Relaxed structures from a DFT study of these cases:
- a Ge dangling bond (backed by two Si and one Ge) with added F near the interface of SiO2 on relaxed Si0.25Ge0.75(001)
- a Ge dangling bond (backed by two Si and one Ge) near the interface of SiO2 on relaxed Si0.25Ge0.75(001)

They can include metastable forms and reference structures, such as a clean host or a free molecule. Learned potentials proposed many of the starting structures, and made any amorphous part.

A periodic cell (FGe70H4O72Si66, charge +1), relaxed in HSE06:
213
Lattice="11.2212 0 0 0 11.2212 0 0.0683 0.5976 30.4881" pbc="T T T"
O 10.59 5.566 0.107
O 11.158 0.292 0.356
O 5.399 9.27 0.439
Ge 6.702 1.145 0.479
Ge 1.692 7.406 0.459
O 3.611 11.092 0.457
Si 4.829 4.801 0.7
Si 6.71 6.349 0.714
Si 0.994 1.46 0.785
Si 10.109 10.345 0.813
Si 9.661 4.482 0.876
Si 5.909 8.338 1.683
Si 2.78 0.36 1.807
Ge 2.941 5.803 1.84
Ge 5.699 2.909 1.904
Ge 0.13 8.624 1.947
Ge 8.367 0.162 2.01
Ge 11.089 3.022 2.081
Ge 8.338 5.73 2.318
Ge 4.197 1.59 3.309
Ge 1.512 4.385 3.289
Ge 4.321 7.252 3.264
Ge 7.083 9.768 3.278
Ge 1.607 10.008 3.305
Ge 9.891 7.256 3.404
Ge 9.744 1.575 3.482
Ge 7.037 4.163 3.567
Ge 5.598 11.233 4.609
Ge 0.062 0.119 4.726
Si 2.863 2.997 4.742
Ge 0.097 5.77 4.717
Si 2.943 8.606 4.735
Ge 5.592 5.724 4.756
Si 8.499 8.586 4.813
Si 8.473 2.913 4.955
Ge 7.042 1.372 6.072
Ge 1.469 1.58 6.109
Si 9.947 4.356 6.118
Ge 7.07 7.139 6.126
Ge 1.51 7.196 6.109
Si 4.257 9.956 6.143
Si 9.885 9.953 6.148
Si 4.221 4.35 6.159
Ge 5.616 2.809 7.411
Ge 2.874 0.157 7.533
Ge 0.068 2.974 7.543
Ge 8.584 5.77 7.474
Ge 0.053 8.576 7.541
Ge 5.66 8.587 7.542
Ge 2.849 5.749 7.57
Ge 8.489 11.309 7.554
Ge 7.404 3.975 8.608
Ge 4.225 1.587 9.012
Ge 9.872 1.554 8.957
Ge 1.439 4.365 9.003
Ge 9.848 7.199 9.008
Ge 4.101 7.333 8.968
Ge 1.42 10.018 8.979
Ge 7.058 9.963 8.996
F 6.061 5.019 9.444
Si 8.534 2.912 10.414
Si 2.845 3.017 10.397
Ge 11.225 5.751 10.407
Si 8.435 8.604 10.386
Si 2.774 8.676 10.421
Ge 5.635 11.377 10.405
Ge 11.242 11.391 10.422
Ge 5.236 6.131 10.733
Si 9.791 9.982 11.747
Ge 1.46 1.633 11.805
Ge 7.054 1.612 11.794
Si 9.825 4.354 11.782
Ge 1.42 7.187 11.783
Si 4.219 9.996 11.774
Si 4.097 4.378 11.888
Ge 7.055 7.267 11.853
Ge 11.152 8.57 13.11
Ge 11.231 3.03 13.232
Ge 5.648 3.086 13.183
Ge 8.409 5.721 13.167
Ge 5.559 8.635 13.249
Ge 2.895 11.415 13.174
Ge 8.466 11.39 13.193
Ge 2.738 5.754 13.295
Ge 1.377 9.98 14.435
Ge 4.321 1.637 14.599
Ge 9.825 1.622 14.646
Ge 9.81 7.111 14.57
Ge 7.072 9.972 14.618
Ge 6.981 4.481 14.715
Ge 4.117 7.216 14.676
Ge 1.387 4.362 14.792
Si 2.637 8.627 15.946
Si 8.487 8.553 15.944
Si 8.417 3.039 16.006
Ge 0.071 11.372 15.959
Ge 5.737 11.409 16.026
Si 2.866 2.901 16.065
Ge 11.19 5.844 16.174
Ge 5.551 5.943 16.168
Ge 3.752 10.403 17.049
Si 2.026 0.891 17.135
Si 10.291 9.54 17.114
Si 0.805 7.861 17.278
Si 7.201 1.583 17.366
Si 4.249 4.317 17.404
Si 7.052 7.41 17.447
Ge 9.883 4.219 17.522
H 10.917 3.176 17.974
O 8.402 0.931 18.301
O 7.752 6.295 18.383
O 3.287 5.103 18.512
O 6.48 8.565 18.469
H 3.959 10.046 18.517
Si 5.528 2.689 18.562
O 9.867 9.971 18.642
O 1.84 0.841 18.788
O 0.993 7.734 18.919
O 4.34 1.631 18.966
Si 8.87 5.522 19.254
Si 8.992 11.107 19.39
Si 2.912 1.613 19.728
O 0.888 5.25 19.656
Si 2.374 4.652 19.776
O 9.935 6.621 19.8
O 2.269 3.071 19.855
O 6.201 3.191 19.939
Si 0.314 6.727 19.994
Si 6.642 9.178 19.966
O 7.691 10.397 20.042
O 9.96 0.629 20.471
O 8.132 4.843 20.526
O 5.197 9.707 20.493
Si 6.694 4.275 21.011
O 7.136 8.026 21.004
O 5.569 5.431 21.065
O 3.179 1.016 21.183
O 2.976 5.146 21.174
O 3.968 7.527 21.272
O 0.667 7.175 21.495
Si 4.214 5.997 21.721
Si 4.412 9.008 21.737
Si 10.559 11.479 21.944
O 3.121 9.847 22.193
O 10.062 9.963 22.165
O 0.947 11.474 22.178
O 6.854 3.497 22.398
Si 2.552 11.359 22.375
Si 6.928 8.009 22.615
O 5.53 8.801 22.917
O 9.905 1.248 23.028
Si 0.501 6.92 23.079
O 6.897 6.495 23.16
O 4.209 5.856 23.327
O 11.021 5.499 23.377
O 8.139 8.705 23.37
Si 9.659 9.16 23.493
O 10.737 8.007 23.724
O 3.097 0.655 23.806
O 1.92 7.015 23.826
Si 6.577 3.053 23.919
O 5.207 2.221 24.055
O 7.732 2.024 24.367
Si 9.34 1.963 24.357
O 9.878 3.459 24.354
Si 3.199 6.318 24.506
Si 10.142 5 24.637
Si 7.176 5.928 24.656
O 6.563 4.43 24.791
O 8.774 5.834 24.831
O 9.664 10.089 24.775
Si 4.091 1.382 24.861
O 2.796 5.016 25.351
O 3.93 7.387 25.464
O 9.825 1.227 25.716
O 3.207 2.445 25.681
O 6.53 6.992 25.705
O 4.76 11.577 25.937
O 10.984 5.155 25.999
Si 10.23 10.914 25.997
O 0.621 10.768 26.105
Si 3.232 3.878 26.397
Si 5.2 7.593 26.442
O 5.237 9.158 26.866
O 4.668 4.197 27.057
Si 4.518 10.578 27.201
O 9.589 10.295 27.349
O 2.914 10.419 27.365
Si 1.434 11.014 27.485
O 2.208 3.836 27.619
Si 10.75 5.066 27.581
O 1.345 1.366 27.793
O 5.035 6.711 27.791
O 9.249 5.568 27.943
O 10.963 3.545 28.134
Si 5.257 5.159 28.202
O 6.816 4.745 28.333
O 0.598 6.075 28.273
Si 1.196 2.853 28.368
O 5.045 11.16 28.642
Si 10.314 9.74 28.678
O 0.649 10.22 28.66
O 10.361 8.143 28.851
Si 8.091 5.414 29.05
Si 0.189 7.068 29.484
O 4.542 4.957 29.64
H 7.465 2.3 29.73
O 7.562 6.811 29.728
O 1.581 2.815 29.931
O 9.514 10.361 29.931
O 8.692 4.463 30.24
Si 5.12 11.313 30.272
H 2.765 9.028 30.426

A periodic cell (FGe70H4O72Si66, net moment 1 μB), relaxed in HSE06:
213
Lattice="11.2212 0 0 0 11.2212 0 0.0683 0.5976 30.4881" pbc="T T T"
O 10.572 5.566 0.098
O 11.147 0.302 0.343
O 5.387 9.279 0.435
O 3.592 11.1 0.449
Ge 6.687 1.164 0.486
Ge 1.681 7.417 0.47
Si 4.819 4.812 0.705
Si 6.698 6.361 0.717
Si 0.978 1.47 0.791
Si 10.096 10.361 0.817
Si 9.643 4.487 0.88
Si 5.898 8.35 1.686
Si 2.767 0.369 1.808
Ge 2.931 5.812 1.846
Ge 5.683 2.923 1.917
Ge 8.357 0.183 2.014
Ge 0.115 8.638 1.953
Ge 11.066 3.028 2.085
Ge 8.325 5.741 2.32
Ge 4.183 1.591 3.31
Ge 1.492 4.393 3.283
Ge 4.312 7.264 3.266
Ge 7.072 9.784 3.274
Ge 1.592 10.023 3.31
Ge 9.884 7.261 3.408
Ge 9.722 1.596 3.504
Ge 7.028 4.175 3.578
Ge 5.596 11.247 4.616
Ge 0.048 0.135 4.738
Si 2.839 3.002 4.727
Ge 0.078 5.764 4.726
Si 2.929 8.618 4.737
Ge 5.58 5.74 4.765
Si 8.495 8.608 4.801
Si 8.451 2.93 4.989
Ge 6.997 1.413 6.102
Ge 1.452 1.602 6.121
Si 4.176 4.361 6.138
Ge 1.487 7.212 6.103
Ge 7.061 7.181 6.115
Si 4.242 9.973 6.141
Si 9.903 4.387 6.151
Si 9.865 9.973 6.158
Ge 5.573 2.881 7.427
Ge 2.865 0.169 7.536
Ge 2.821 5.754 7.55
Ge 8.532 5.817 7.493
Ge 0.043 8.59 7.543
Ge 5.653 8.611 7.53
Ge 0.033 2.981 7.555
Ge 8.478 11.347 7.562
Ge 7.58 3.817 8.444
Ge 4.169 7.257 8.939
Ge 9.911 1.516 8.993
Ge 4.221 1.6 9.007
Ge 1.433 4.36 9
Ge 9.843 7.208 9.006
Ge 1.47 9.972 8.982
Ge 7.064 9.97 8.994
F 6.25 4.74 9.779
Si 8.577 2.893 10.403
Si 2.841 3.015 10.4
Ge 11.217 5.745 10.404
Si 2.84 8.613 10.402
Si 8.437 8.606 10.388
Ge 0.07 11.339 10.428
Ge 5.646 11.393 10.4
Ge 5.312 6.029 10.678
Si 9.802 9.972 11.749
Ge 1.469 1.621 11.806
Ge 7.08 1.626 11.785
Si 9.829 4.335 11.785
Ge 1.429 7.176 11.77
Ge 7.048 7.262 11.841
Si 4.237 9.987 11.76
Si 4.083 4.381 11.892
Ge 11.162 8.559 13.104
Ge 11.245 3.028 13.231
Ge 5.648 3.084 13.167
Ge 8.413 5.721 13.152
Ge 5.573 8.633 13.24
Ge 2.908 11.403 13.165
Ge 8.468 11.383 13.185
Ge 2.731 5.746 13.296
Ge 1.385 9.973 14.427
Ge 4.338 1.627 14.59
Ge 9.831 1.617 14.634
Ge 9.82 7.097 14.564
Ge 7.085 9.959 14.617
Ge 6.985 4.478 14.7
Ge 4.122 7.213 14.661
Ge 1.398 4.35 14.799
Si 8.501 8.54 15.943
Si 2.646 8.619 15.94
Si 8.419 3.033 15.994
Ge 0.079 11.368 15.951
Ge 5.748 11.399 16.023
Si 2.882 2.89 16.061
Ge 11.197 5.833 16.173
Ge 5.557 5.94 16.156
Ge 3.759 10.396 17.044
Si 2.036 0.884 17.129
Si 10.303 9.535 17.108
Si 0.813 7.854 17.271
Si 7.206 1.579 17.358
Si 4.26 4.314 17.395
Si 7.058 7.402 17.441
Ge 9.881 4.213 17.514
H 10.908 3.172 17.987
O 8.403 0.932 18.307
O 7.743 6.292 18.398
O 3.294 5.095 18.511
O 6.486 8.561 18.468
H 3.958 10.04 18.515
Si 5.538 2.69 18.554
O 9.879 9.971 18.64
O 1.849 0.838 18.787
O 0.999 7.728 18.919
O 4.351 1.632 18.973
Si 8.871 5.514 19.248
Si 9 11.104 19.384
Si 2.92 1.611 19.723
O 0.892 5.243 19.66
Si 2.38 4.647 19.771
O 9.938 6.613 19.799
O 2.275 3.067 19.866
O 6.206 3.189 19.939
Si 0.316 6.721 19.986
Si 6.65 9.175 19.959
O 7.704 10.39 20.044
O 9.964 0.627 20.472
O 8.14 4.84 20.531
O 5.207 9.709 20.494
Si 6.699 4.274 21.005
O 7.137 8.024 21.006
O 5.576 5.432 21.067
O 3.183 1.014 21.182
O 2.981 5.148 21.17
O 3.974 7.529 21.273
O 0.665 7.17 21.491
Si 4.219 5.997 21.717
Si 4.419 9.01 21.735
Si 10.562 11.48 21.943
O 3.127 9.847 22.194
O 10.065 9.966 22.169
O 0.95 11.473 22.181
O 6.853 3.5 22.398
Si 2.556 11.36 22.372
Si 6.929 8.011 22.614
O 5.534 8.805 22.919
O 9.908 1.251 23.028
Si 0.498 6.918 23.074
O 6.895 6.499 23.165
O 4.208 5.855 23.324
O 11.017 5.499 23.379
O 8.141 8.705 23.371
Si 9.662 9.16 23.494
O 10.738 8.006 23.723
O 3.099 0.657 23.805
O 1.918 7.013 23.821
Si 6.575 3.057 23.917
O 5.207 2.224 24.057
O 7.731 2.026 24.363
Si 9.339 1.965 24.356
O 9.876 3.462 24.359
Si 3.198 6.319 24.501
Si 10.139 5.004 24.641
Si 7.171 5.932 24.66
O 6.562 4.432 24.793
O 8.77 5.838 24.832
O 9.665 10.088 24.777
Si 4.089 1.386 24.863
O 2.793 5.019 25.349
O 3.926 7.393 25.456
O 9.818 1.227 25.715
O 3.203 2.45 25.679
O 6.524 6.996 25.707
O 4.758 11.583 25.94
O 10.979 5.164 26.001
Si 10.227 10.915 26
O 0.618 10.775 26.105
Si 3.226 3.882 26.399
Si 5.192 7.598 26.442
O 5.228 9.164 26.864
O 4.662 4.201 27.057
Si 4.513 10.586 27.208
O 9.585 10.299 27.35
O 2.908 10.429 27.361
Si 1.428 11.024 27.489
O 2.199 3.841 27.617
Si 10.742 5.078 27.586
O 1.336 1.376 27.79
O 5.019 6.715 27.787
O 9.24 5.578 27.939
O 10.954 3.554 28.131
Si 5.25 5.164 28.205
O 6.811 4.759 28.319
O 0.591 6.087 28.274
Si 1.186 2.861 28.374
O 5.039 11.169 28.643
Si 10.307 9.747 28.686
O 0.642 10.228 28.659
O 10.355 8.151 28.849
Si 8.081 5.426 29.05
Si 0.183 7.077 29.493
O 4.537 4.961 29.639
H 7.433 2.312 29.723
O 7.548 6.822 29.723
O 1.568 2.825 29.933
O 9.504 10.373 29.93
O 8.677 4.47 30.234
Si 5.109 11.326 30.28
H 2.748 9.035 30.413

A periodic cell (FGe70H4O72Si66, charge -1), relaxed in HSE06:
213
Lattice="11.2212 0 0 0 11.2212 0 0.0683 0.5976 30.4881" pbc="T T T"
O 10.559 5.571 0.101
O 11.134 0.317 0.357
O 5.373 9.298 0.448
O 3.578 11.122 0.434
Ge 6.676 1.179 0.499
Ge 1.668 7.422 0.493
Si 4.797 4.831 0.727
Si 6.679 6.387 0.736
Si 0.969 1.484 0.806
Si 10.084 10.374 0.833
Si 9.63 4.499 0.896
Si 5.876 8.379 1.714
Si 2.763 0.378 1.809
Ge 5.67 2.941 1.929
Ge 2.905 5.819 1.882
Ge 8.341 0.193 2.033
Ge 0.099 8.648 1.966
Ge 11.055 3.042 2.102
Ge 8.31 5.758 2.326
Ge 4.168 1.606 3.32
Ge 1.453 4.41 3.336
Ge 4.296 7.281 3.281
Ge 7.039 9.825 3.319
Ge 1.587 10.035 3.307
Ge 9.856 7.28 3.424
Ge 9.71 1.606 3.516
Ge 7.009 4.199 3.588
Ge 0.046 0.146 4.735
Ge 5.581 0.093 4.686
Si 2.825 3.003 4.747
Si 2.913 8.636 4.745
Ge 0.022 5.791 4.777
Ge 5.569 5.762 4.782
Si 8.467 8.619 4.82
Si 8.436 2.952 4.986
Ge 1.438 1.6 6.139
Si 4.172 4.366 6.143
Ge 1.47 7.227 6.116
Ge 7.05 7.186 6.149
Si 9.858 9.989 6.141
Ge 6.998 1.494 6.183
Si 9.852 4.392 6.207
Si 4.229 9.98 6.158
Ge 5.589 2.983 7.53
Ge 2.817 5.757 7.534
Ge 11.231 8.6 7.538
Ge 2.846 0.163 7.558
Ge 0.024 2.992 7.572
Ge 8.449 5.778 7.583
Ge 5.625 8.61 7.554
Ge 8.482 11.351 7.554
Ge 4.194 1.634 8.999
Ge 9.831 1.587 8.987
Ge 7.035 4.347 8.992
Ge 1.43 4.375 8.999
Ge 4.17 7.189 8.961
Ge 9.821 7.217 9.011
Ge 1.405 9.988 8.987
Ge 7.064 10.009 8.993
Ge 5.65 0.265 10.387
Si 2.823 3.013 10.404
Si 8.472 2.989 10.379
Ge 11.2 5.744 10.399
Ge 5.598 5.77 10.383
Si 2.756 8.571 10.367
Si 8.424 8.602 10.402
Ge 11.234 11.4 10.42
F 5.457 8.755 10.559
Si 4.412 9.79 11.58
Si 9.808 9.964 11.739
Ge 1.504 1.575 11.815
Ge 7.09 1.645 11.798
Si 9.842 4.312 11.774
Si 4.212 4.371 11.764
Ge 1.412 7.154 11.766
Ge 7.045 7.167 11.818
Ge 3.019 11.279 13.036
Ge 8.452 5.697 13.145
Ge 11.176 8.559 13.109
Ge 0.044 2.988 13.205
Ge 5.646 3.064 13.177
Ge 2.83 5.731 13.199
Ge 8.473 11.366 13.176
Ge 5.603 8.555 13.283
Ge 1.433 9.979 14.388
Ge 4.314 1.576 14.543
Ge 9.844 1.596 14.623
Ge 9.833 7.091 14.558
Ge 7.099 9.929 14.615
Ge 1.454 4.345 14.716
Ge 7.006 4.459 14.685
Ge 4.133 7.178 14.677
Si 8.52 8.53 15.948
Si 2.655 8.604 15.923
Ge 0.1 11.342 15.925
Si 2.891 2.867 16.023
Si 8.433 3.014 15.982
Ge 5.755 11.391 15.996
Ge 11.252 5.826 16.127
Ge 5.574 5.905 16.155
Ge 3.772 10.38 17.026
Si 2.045 0.869 17.107
Si 10.329 9.517 17.103
Si 7.218 1.561 17.343
Si 0.837 7.84 17.259
Si 4.269 4.279 17.372
Si 7.067 7.384 17.432
Ge 9.917 4.207 17.469
H 10.931 3.165 17.97
O 8.412 0.916 18.306
O 7.759 6.281 18.398
Si 5.545 2.663 18.537
O 3.308 5.064 18.498
O 6.491 8.536 18.473
H 3.962 10.029 18.502
O 9.911 9.965 18.641
O 1.855 0.831 18.771
O 1.02 7.699 18.914
O 4.368 1.598 18.97
Si 8.895 5.487 19.218
Si 9.017 11.089 19.372
Si 2.933 1.587 19.707
O 0.91 5.215 19.666
Si 2.401 4.625 19.761
O 9.953 6.583 19.797
O 2.301 3.046 19.882
O 6.19 3.174 19.936
Si 0.332 6.695 19.974
Si 6.664 9.16 19.954
O 7.727 10.367 20.042
O 9.972 0.618 20.473
O 8.157 4.802 20.501
O 5.226 9.704 20.501
Si 6.713 4.259 20.983
O 7.149 8.016 21.013
O 5.603 5.431 21.064
O 3.19 0.985 21.17
O 3.005 5.14 21.156
O 3.994 7.522 21.279
O 0.672 7.149 21.485
Si 4.239 5.986 21.707
Si 4.436 9.005 21.736
Si 10.569 11.474 21.94
O 3.14 9.834 22.207
O 10.068 9.962 22.176
O 0.957 11.459 22.188
O 6.864 3.499 22.39
Si 2.565 11.348 22.368
Si 6.939 8.007 22.617
O 5.547 8.805 22.927
O 9.921 1.248 23.029
Si 0.505 6.904 23.065
O 6.896 6.496 23.172
O 4.218 5.839 23.318
O 11.019 5.49 23.387
O 8.152 8.692 23.381
Si 9.672 9.15 23.497
O 10.751 7.998 23.718
O 3.103 0.658 23.801
O 1.925 6.998 23.814
Si 6.58 3.055 23.905
O 5.212 2.222 24.053
O 7.735 2.023 24.353
Si 9.344 1.96 24.353
O 9.881 3.457 24.373
Si 3.207 6.308 24.491
Si 10.139 5.002 24.65
Si 7.17 5.927 24.663
O 6.563 4.425 24.791
O 8.768 5.832 24.837
O 9.677 10.071 24.786
Si 4.093 1.384 24.86
O 2.803 5.014 25.349
O 3.931 7.389 25.443
O 9.814 1.218 25.713
O 3.211 2.448 25.683
O 6.523 6.988 25.715
O 4.761 11.581 25.938
O 10.97 5.171 26.014
Si 10.229 10.909 26.004
O 0.62 10.777 26.112
Si 3.225 3.88 26.406
Si 5.187 7.596 26.44
O 5.219 9.163 26.861
O 4.654 4.2 27.078
Si 4.513 10.59 27.211
O 9.586 10.302 27.358
O 2.907 10.443 27.368
Si 1.426 11.032 27.498
O 2.185 3.841 27.612
Si 10.727 5.089 27.6
O 1.322 1.384 27.794
O 5.002 6.719 27.785
O 9.225 5.589 27.951
O 10.941 3.563 28.139
Si 5.237 5.174 28.223
O 6.798 4.772 28.334
O 0.579 6.098 28.282
Si 1.173 2.869 28.382
O 5.044 11.171 28.643
Si 10.305 9.758 28.699
O 0.641 10.236 28.667
O 10.351 8.161 28.86
Si 8.067 5.442 29.069
Si 0.178 7.086 29.508
H 7.424 2.32 29.733
O 4.52 4.984 29.654
O 7.526 6.838 29.735
O 1.555 2.834 29.939
O 9.499 10.392 29.936
O 8.664 4.484 30.247
Si 5.102 11.342 30.285
H 2.737 9.034 30.427

A periodic cell (FGe70H4O72Si66, net moment 1 μB), relaxed in HSE06:
213
Lattice="11.2212 0 0 0 11.2212 0 0.0683 0.5976 30.4881" pbc="T T T"
O 10.556 5.58 0.107
O 11.129 0.321 0.361
O 3.576 11.128 0.437
Ge 6.672 1.183 0.492
Ge 1.662 7.428 0.48
O 5.367 9.304 0.45
Si 4.79 4.833 0.721
Si 6.673 6.388 0.728
Si 0.965 1.49 0.8
Si 10.079 10.377 0.826
Si 9.626 4.505 0.891
Si 5.871 8.381 1.708
Si 2.758 0.384 1.806
Ge 5.666 2.944 1.922
Ge 2.897 5.825 1.871
Ge 8.336 0.197 2.025
Ge 0.095 8.651 1.958
Ge 11.049 3.047 2.097
Ge 8.303 5.763 2.321
Ge 4.163 1.615 3.315
Ge 1.447 4.415 3.326
Ge 4.286 7.285 3.272
Ge 7.034 9.831 3.311
Ge 1.578 10.04 3.302
Ge 9.85 7.287 3.414
Ge 9.702 1.612 3.507
Ge 7.002 4.205 3.58
Ge 5.574 0.098 4.676
Ge 0.035 0.151 4.729
Si 2.818 3.011 4.742
Si 2.906 8.641 4.737
Ge 0.013 5.795 4.765
Ge 5.559 5.77 4.772
Si 8.459 8.625 4.813
Si 8.429 2.959 4.979
Ge 1.431 1.603 6.128
Si 4.167 4.375 6.136
Ge 1.46 7.232 6.102
Ge 7.044 7.188 6.138
Si 4.224 9.984 6.148
Si 9.846 9.994 6.136
Ge 6.99 1.501 6.17
Si 9.847 4.396 6.197
Ge 2.84 0.167 7.548
Ge 5.586 2.994 7.52
Ge 2.803 5.766 7.526
Ge 5.619 8.614 7.548
Ge 11.22 8.602 7.527
Ge 8.47 11.365 7.55
Ge 0.019 2.996 7.562
Ge 8.442 5.783 7.576
Ge 4.188 1.641 8.982
Ge 9.826 1.594 8.977
Ge 7.033 4.35 8.983
Ge 1.423 4.379 8.988
Ge 4.17 7.186 8.95
Ge 9.815 7.218 9
Ge 1.397 9.989 8.969
Ge 7.061 10.007 8.985
Ge 5.638 0.289 10.389
Si 2.827 3.026 10.394
Si 8.467 2.991 10.375
Ge 11.194 5.746 10.392
Ge 5.595 5.77 10.382
Si 2.729 8.568 10.362
Si 8.424 8.606 10.402
Ge 11.223 11.394 10.407
F 5.466 8.751 10.573
Si 4.438 9.749 11.54
Si 9.809 9.962 11.74
Ge 1.499 1.576 11.774
Ge 7.097 1.644 11.802
Si 9.842 4.312 11.762
Si 4.215 4.37 11.767
Ge 1.411 7.141 11.767
Ge 7.048 7.165 11.811
Ge 11.172 8.545 13.104
Ge 2.987 11.327 13.094
Ge 0.043 2.988 13.215
Ge 5.661 3.072 13.175
Ge 2.833 5.725 13.202
Ge 8.456 5.695 13.163
Ge 8.476 11.361 13.178
Ge 5.598 8.553 13.32
Ge 1.442 9.934 14.393
Ge 4.358 1.585 14.562
Ge 9.853 1.581 14.626
Ge 9.844 7.083 14.572
Ge 7.113 9.928 14.627
Ge 1.465 4.337 14.721
Ge 7.018 4.452 14.7
Ge 4.134 7.159 14.692
Si 2.668 8.589 15.943
Ge 0.116 11.33 15.925
Si 2.903 2.861 16.028
Si 8.45 3.007 15.994
Si 8.528 8.521 15.959
Ge 5.772 11.383 16.017
Ge 0.037 5.812 16.141
Ge 5.586 5.896 16.168
Ge 3.785 10.373 17.037
Si 2.061 0.86 17.112
Si 10.338 9.507 17.111
Si 0.844 7.828 17.272
Si 7.231 1.56 17.359
Si 4.278 4.275 17.385
Si 7.074 7.377 17.446
Ge 9.928 4.195 17.492
H 10.945 3.151 17.977
O 8.429 0.909 18.302
O 7.768 6.264 18.394
O 3.305 5.066 18.489
O 6.498 8.529 18.477
H 3.977 10.019 18.509
Si 5.552 2.658 18.556
O 9.926 9.964 18.641
O 1.863 0.823 18.768
O 1.027 7.697 18.919
O 4.372 1.59 18.97
Si 8.9 5.484 19.234
Si 9.029 11.085 19.38
Si 2.936 1.584 19.712
O 0.912 5.215 19.663
Si 2.403 4.625 19.759
O 9.958 6.586 19.794
O 2.304 3.045 19.859
O 6.201 3.167 19.947
Si 0.337 6.694 19.984
Si 6.67 9.156 19.962
O 7.734 10.362 20.033
O 9.981 0.618 20.473
O 8.162 4.799 20.51
O 5.231 9.7 20.499
Si 6.716 4.257 20.999
O 7.156 8.012 21.017
O 5.606 5.428 21.061
O 3.187 0.989 21.174
O 3.013 5.135 21.15
O 3.999 7.52 21.276
O 0.676 7.15 21.49
Si 4.244 5.985 21.709
Si 4.438 9.003 21.737
Si 10.571 11.473 21.947
O 3.142 9.834 22.199
O 10.062 9.962 22.174
O 0.958 11.455 22.191
O 6.866 3.499 22.401
Si 2.565 11.345 22.373
Si 6.942 8.003 22.623
O 5.549 8.804 22.925
O 9.919 1.251 23.028
Si 0.508 6.909 23.073
O 6.894 6.492 23.175
O 4.218 5.835 23.316
O 11.021 5.496 23.389
O 8.155 8.688 23.386
Si 9.672 9.153 23.501
O 10.758 8.007 23.721
O 3.107 0.654 23.802
O 1.931 7.001 23.812
Si 6.581 3.054 23.919
O 5.21 2.225 24.06
O 7.735 2.019 24.361
Si 9.344 1.963 24.354
O 9.874 3.462 24.363
Si 3.211 6.308 24.492
Si 10.139 5.004 24.648
Si 7.172 5.928 24.67
O 6.567 4.425 24.801
O 8.771 5.839 24.838
O 9.676 10.081 24.784
Si 4.091 1.385 24.864
O 2.804 5.014 25.348
O 3.937 7.389 25.44
O 9.824 1.227 25.713
O 3.202 2.445 25.684
O 6.527 6.99 25.72
O 4.757 11.58 25.942
O 10.969 5.165 26.014
Si 10.231 10.916 26.004
O 0.621 10.776 26.116
Si 3.22 3.878 26.404
Si 5.189 7.597 26.442
O 5.219 9.162 26.867
O 4.648 4.193 27.08
Si 4.51 10.588 27.212
O 9.582 10.309 27.355
O 2.905 10.44 27.377
Si 1.424 11.03 27.502
O 2.178 3.844 27.61
Si 10.723 5.086 27.598
O 1.321 1.382 27.803
O 4.999 6.717 27.785
O 9.221 5.589 27.951
O 10.936 3.562 28.144
Si 5.231 5.171 28.219
O 6.792 4.768 28.338
O 0.572 6.097 28.283
Si 1.169 2.87 28.38
O 5.041 11.174 28.645
Si 10.298 9.76 28.694
O 0.635 10.235 28.672
O 10.338 8.164 28.86
Si 8.061 5.442 29.064
Si 0.167 7.089 29.501
H 7.425 2.33 29.732
O 4.513 4.984 29.653
O 7.521 6.839 29.733
O 1.552 2.841 29.939
O 9.492 10.393 29.935
O 8.658 4.488 30.249
Si 5.096 11.345 30.28
H 2.737 9.043 30.432
